Relaxed structures: I4/mmm MoSi2(110) on P63/mmc BN(0001)

4 cells of MoSi2(110) on 13 of BN(0001), with [1-1-1] along [7-5-20]; the film is strained by −0.1% and −0.2% in the plane and +0.1% along its normal. The learned potential PET-MAD placed the film on the substrate, for up to three pairs of terminations. DFT then relaxed up to 6 Å on each side of the interface, with the rest of the substrate held and the rest of the film rigid, and the same atoms of each slab alone.

The interface (78 B, 24 Mo, 78 N and 48 Si atoms), relaxed in r2SCAN+rVV10:
228
Lattice="-2.5023 8.6682 0 -6.2557 -6.5011 0 0 0 44.8" pbc="T T F"
B -6.239 -5.056 6.878
N -6.239 -3.612 6.877
N -3.737 -3.611 6.877
B -4.988 -2.889 6.878
N -7.49 -1.444 6.877
N -4.988 -1.444 6.877
N -2.486 -1.444 6.877
B -6.239 -0.722 6.878
B -3.737 -0.722 6.878
B -1.234 -0.722 6.878
N -6.239 0.723 6.877
N -3.737 0.723 6.877
N -1.235 0.723 6.877
B -7.49 1.445 6.878
B -4.988 1.445 6.878
B -2.486 1.445 6.878
N -7.49 2.89 6.877
N -4.988 2.89 6.877
N -2.486 2.89 6.877
B -6.239 3.612 6.878
B -3.737 3.612 6.878
B -1.235 3.612 6.878
N -3.737 5.057 6.877
B -4.988 5.779 6.878
B -2.486 5.779 6.878
N -2.486 7.224 6.877
N -6.266 -5.066 10.2
B -6.265 -3.621 10.2
B -3.763 -3.621 10.2
N -5.014 -2.898 10.2
B -7.516 -1.454 10.2
B -5.014 -1.454 10.2
B -2.512 -1.454 10.2
N -6.266 -0.732 10.2
N -3.763 -0.732 10.2
N -1.261 -0.732 10.2
B -6.265 0.713 10.2
B -3.763 0.713 10.2
B -1.261 0.713 10.2
N -7.517 1.436 10.2
N -5.014 1.436 10.2
N -2.512 1.436 10.2
B -7.516 2.88 10.2
B -5.014 2.88 10.2
B -2.512 2.88 10.2
N -6.266 3.603 10.2
N -3.763 3.603 10.2
N -1.261 3.603 10.2
B -3.763 5.047 10.2
N -5.014 5.77 10.2
N -2.512 5.77 10.2
B -2.512 7.214 10.2
B -6.256 -5.056 13.569
N -6.256 -3.612 13.569
N -3.753 -3.612 13.569
B -5.005 -2.889 13.569
N -7.507 -1.445 13.569
N -5.005 -1.445 13.569
N -2.502 -1.445 13.569
B -6.256 -0.722 13.569
B -3.753 -0.722 13.569
B -1.251 -0.722 13.569
N -6.256 0.722 13.569
N -3.753 0.722 13.569
N -1.251 0.722 13.569
B -7.507 1.445 13.569
B -5.005 1.445 13.569
B -2.502 1.445 13.569
N -7.507 2.889 13.569
N -5.005 2.889 13.569
N -2.502 2.889 13.569
B -6.256 3.612 13.569
B -3.753 3.612 13.569
B -1.251 3.612 13.569
N -3.753 5.056 13.569
B -5.005 5.779 13.569
B -2.502 5.779 13.569
N -2.502 7.223 13.569
N -6.256 -5.056 16.805
B -6.256 -3.612 16.805
B -3.753 -3.612 16.805
N -5.005 -2.889 16.805
B -7.507 -1.445 16.805
B -5.005 -1.445 16.805
B -2.502 -1.445 16.805
N -6.256 -0.722 16.805
N -3.753 -0.722 16.805
N -1.251 -0.722 16.805
B -6.256 0.722 16.805
B -3.753 0.722 16.805
B -1.251 0.722 16.805
N -7.507 1.445 16.805
N -5.005 1.445 16.805
N -2.502 1.445 16.805
B -7.507 2.889 16.805
B -5.005 2.889 16.805
B -2.502 2.889 16.805
N -6.256 3.612 16.805
N -3.753 3.612 16.805
N -1.251 3.612 16.805
B -3.753 5.056 16.805
N -5.005 5.779 16.805
N -2.502 5.779 16.805
B -2.502 7.223 16.805
B -6.275 -5.074 20.081
N -6.275 -3.629 20.081
N -3.773 -3.63 20.08
B -5.024 -2.907 20.081
N -7.526 -1.462 20.083
N -5.024 -1.462 20.08
N -2.522 -1.462 20.081
B -6.275 -0.74 20.081
B -3.773 -0.74 20.08
B -1.271 -0.74 20.08
N -6.275 0.705 20.082
N -3.773 0.705 20.077
N -1.271 0.705 20.079
B -7.526 1.427 20.082
B -5.024 1.427 20.081
B -2.522 1.427 20.08
N -7.527 2.872 20.081
N -5.024 2.872 20.08
N -2.522 2.872 20.083
B -6.275 3.594 20.08
B -3.773 3.594 20.081
B -1.27 3.594 20.082
N -3.773 5.039 20.083
B -5.024 5.761 20.082
B -2.522 5.761 20.083
N -2.522 7.206 20.083
N -6.294 -5.088 23.316
B -6.293 -3.643 23.323
B -3.791 -3.646 23.327
N -5.041 -2.921 23.318
B -5.041 -1.477 23.339
B -2.543 -1.481 23.327
N -3.792 -0.755 23.307
B -6.293 0.695 23.34
B -3.791 0.69 23.304
B -1.29 0.69 23.335
N -7.548 1.412 23.335
N -5.042 1.412 23.282
N -2.539 1.411 23.313
B -7.547 2.856 23.33
B -5.043 2.853 23.339
B -2.535 2.854 23.346
N -6.293 3.577 23.332
N -1.287 3.582 23.331
N -5.042 5.742 23.316
B -7.547 -1.477 23.373
N -6.293 -0.752 23.387
N -1.293 -0.757 23.358
N -3.789 3.576 23.389
B -3.791 5.024 23.359
N -2.542 5.746 23.355
B -2.541 7.19 23.355
Si -7.047 -2.584 26.747
Si -3.909 0.678 26.749
Si -8.283 1.762 26.747
Si -5.747 2.396 26.748
Si -5.163 5.024 26.745
Si -2.609 5.661 26.737
Mo -5.135 -4.416 26.826
Si -4.479 -1.925 26.752
Mo -2 -1.152 26.822
Mo -6.385 -0.099 26.82
Si -1.361 1.336 26.753
Mo -3.276 3.172 26.818
Si -6.065 -3.525 28.974
Mo -3.572 -2.789 29.017
Si -5.461 -0.976 28.975
Si -2.936 -0.272 28.974
Mo -0.444 0.461 29.016
Si -7.316 0.807 28.971
Mo -4.827 1.542 29.015
Si -2.336 2.278 28.971
Si -6.711 3.361 28.975
Si -4.191 4.062 28.972
Mo -1.699 4.793 29.013
Si -3.583 6.613 28.971
Mo -5.137 -4.415 31.255
Si -7.021 -2.606 31.255
Si -4.506 -1.892 31.256
Mo -2.01 -1.165 31.255
Mo -6.389 -0.082 31.254
Si -3.893 0.644 31.255
Si -1.378 1.359 31.254
Si -8.271 1.729 31.254
Si -5.758 2.442 31.255
Mo -3.262 3.168 31.254
Si -5.143 4.979 31.255
Si -2.63 5.692 31.254
Si -6.068 -3.522 33.512
Mo -3.574 -2.791 33.512
Si -5.46 -0.976 33.512
Si -2.94 -0.271 33.512
Mo -0.446 0.46 33.512
Si -7.319 0.812 33.512
Mo -4.825 1.543 33.512
Si -2.332 2.274 33.512
Si -6.711 3.358 33.512
Si -4.191 4.063 33.512
Mo -1.697 4.794 33.512
Si -3.583 6.608 33.512
Mo -5.135 -4.415 35.737
Mo -2.007 -1.165 35.737
Mo -6.386 -0.081 35.737
Mo -3.258 3.17 35.737
Si -7.02 -2.602 35.779
Si -4.502 -1.894 35.779
Si -3.893 0.649 35.779
Si -1.374 1.357 35.779
Si -8.272 1.732 35.779
Si -5.753 2.44 35.779
Si -5.144 4.983 35.779
Si -2.626 5.691 35.779
Mo -3.566 -2.786 37.924
Mo -0.438 0.465 37.924
Mo -4.817 1.548 37.924
Mo -1.689 4.799 37.924
Si -6.054 -3.521 38.009
Si -5.459 -0.965 38.007
Si -2.926 -0.271 38.009
Si -7.305 0.813 38.009
Si -2.332 2.285 38.007
Si -6.71 3.369 38.007
Si -4.177 4.064 38.009
Si -3.583 6.62 38.007

The strained slab of I4/mmm MoSi2(110) alone (24 Mo and 48 Si atoms), relaxed in r2SCAN+rVV10:
72
Lattice="-2.5023 8.6682 0 -6.2557 -6.5011 0 0 0 25.6" pbc="T T F"
Si -7.048 -2.583 7.145
Si -4.496 -1.925 7.145
Si -3.92 0.668 7.145
Si -1.368 1.326 7.145
Si -8.299 1.751 7.145
Si -5.747 2.409 7.145
Si -5.171 5.002 7.145
Si -2.619 5.66 7.145
Mo -5.146 -4.421 7.233
Mo -2.018 -1.17 7.233
Mo -6.397 -0.087 7.233
Mo -3.269 3.164 7.233
Si -6.073 -3.531 9.381
Mo -3.582 -2.796 9.425
Si -5.471 -0.978 9.381
Si -2.945 -0.28 9.381
Mo -0.454 0.455 9.425
Si -7.324 0.804 9.381
Mo -4.833 1.538 9.425
Si -2.343 2.273 9.381
Si -6.722 3.356 9.381
Si -4.196 4.054 9.381
Mo -1.706 4.789 9.425
Si -3.594 6.607 9.381
Mo -5.146 -4.422 11.667
Si -7.029 -2.611 11.662
Si -4.515 -1.898 11.663
Mo -2.018 -1.171 11.667
Mo -6.397 -0.088 11.667
Si -3.901 0.639 11.662
Si -1.387 1.353 11.663
Si -8.28 1.723 11.662
Si -5.766 2.436 11.663
Mo -3.269 3.163 11.667
Si -5.152 4.973 11.662
Si -2.638 5.687 11.663
Si -6.076 -3.528 13.922
Mo -3.582 -2.797 13.922
Si -5.468 -0.983 13.922
Si -2.948 -0.277 13.922
Mo -0.455 0.454 13.922
Si -7.327 0.806 13.922
Mo -4.834 1.537 13.922
Si -2.34 2.268 13.922
Si -6.719 3.352 13.922
Si -4.199 4.057 13.922
Mo -1.706 4.788 13.922
Si -3.591 6.602 13.922
Mo -5.143 -4.421 16.147
Mo -2.015 -1.171 16.147
Mo -6.394 -0.087 16.147
Mo -3.266 3.164 16.147
Si -7.029 -2.608 16.189
Si -4.511 -1.9 16.189
Si -3.901 0.643 16.189
Si -1.383 1.351 16.189
Si -8.28 1.726 16.189
Si -5.762 2.434 16.189
Si -5.152 4.977 16.189
Si -2.634 5.685 16.189
Mo -3.574 -2.792 18.334
Mo -0.447 0.458 18.334
Mo -4.825 1.542 18.334
Mo -1.698 4.793 18.334
Si -6.062 -3.527 18.419
Si -5.468 -0.971 18.417
Si -2.934 -0.277 18.419
Si -7.313 0.807 18.419
Si -2.34 2.279 18.417
Si -6.719 3.363 18.417
Si -4.185 4.058 18.419
Si -3.591 6.614 18.417
